Relaxed crystal structures

AlNbO4 (Pbcn), relaxed in r2SCAN+rVV10:
{"group": "Pbcn", "cell": {"a": 4.469, "b": 11.28, "c": 4.751}, "sites": [["Al", "4c", 0, 0.0662, 0.25], ["Nb", "4c", 0, 0.3331, 0.25], ["O", "8d", 0.2272, 0.187, 0.0811], ["O", "8d", 0.2325, 0.057, 0.577]]}

MgWO4 (Pbcn), relaxed in r2SCAN+rVV10:
{"group": "Pbcn", "cell": {"a": 4.431, "b": 11.813, "c": 4.807}, "sites": [["Mg", "4c", 0, 0.0687, 0.25], ["W", "4c", 0, 0.3312, 0.25], ["O", "8d", 0.2411, 0.1964, 0.0601], ["O", "8d", 0.254, 0.0664, 0.5911]]}

MgH2 (Pbcn), relaxed in r2SCAN+rVV10:
{"group": "Pbcn", "cell": {"a": 4.323, "b": 11.462, "c": 4.816}, "sites": [["Mg", "4c", 0, 0.0697, 0.25], ["Mg", "4c", 0, 0.3256, 0.25], ["H", "8d", 0.2309, 0.1921, 0.0801], ["H", "8d", 0.2412, 0.0563, 0.5822]]}

GaBF4 (Pbcn), relaxed in r2SCAN+rVV10:
{"group": "Pbcn", "cell": {"a": 4.934, "b": 12.932, "c": 5.165}, "sites": [["Ga", "4c", 0, 0.3758, 0.25], ["B", "4c", 0, 0.1161, 0.25], ["F", "8d", 0.221, 0.0545, 0.3204], ["F", "8d", 0.9286, 0.1796, 0.4606]]}

InBF4 (Cmcm), relaxed in r2SCAN+rVV10:
{"group": "Cmcm", "cell": {"a": 5.099, "b": 13.627, "c": 5.183}, "sites": [["In", "4c", 0, 0.1246, 0.25], ["B", "4c", 0, 0.3824, 0.25], ["F", "8f", 0, 0.3225, 0.0289], ["F", "8g", 0.2255, 0.4408, 0.25]]}

BeSnF4 (Pbcn), relaxed in r2SCAN+rVV10:
{"group": "Pbcn", "cell": {"a": 4.696, "b": 12.271, "c": 5.262}, "sites": [["Sn", "4c", 0, 0.3756, 0.25], ["Be", "4c", 0, 0.1088, 0.25], ["F", "8d", 0.2421, 0.0403, 0.3752], ["F", "8d", 0.8746, 0.1836, 0.4593]]}

InBF4 (Pbcn), relaxed in r2SCAN+rVV10:
{"group": "Pbcn", "cell": {"a": 7.13, "b": 7.083, "c": 7.241}, "sites": [["In", "4c", 0, 0.7043, 0.25], ["B", "4c", 0, 0.1861, 0.25], ["F", "8d", 0.1225, 0.0722, 0.3526], ["F", "8d", 0.8949, 0.3012, 0.3696]]}

GaBF4 (Pbcn), relaxed in r2SCAN+rVV10:
{"group": "Pbcn", "cell": {"a": 6.891, "b": 6.77, "c": 7.069}, "sites": [["Ga", "4c", 0, 0.6921, 0.25], ["B", "4c", 0, 0.1776, 0.25], ["F", "8d", 0.1361, 0.0581, 0.3426], ["F", "8d", 0.9043, 0.2985, 0.3818]]}
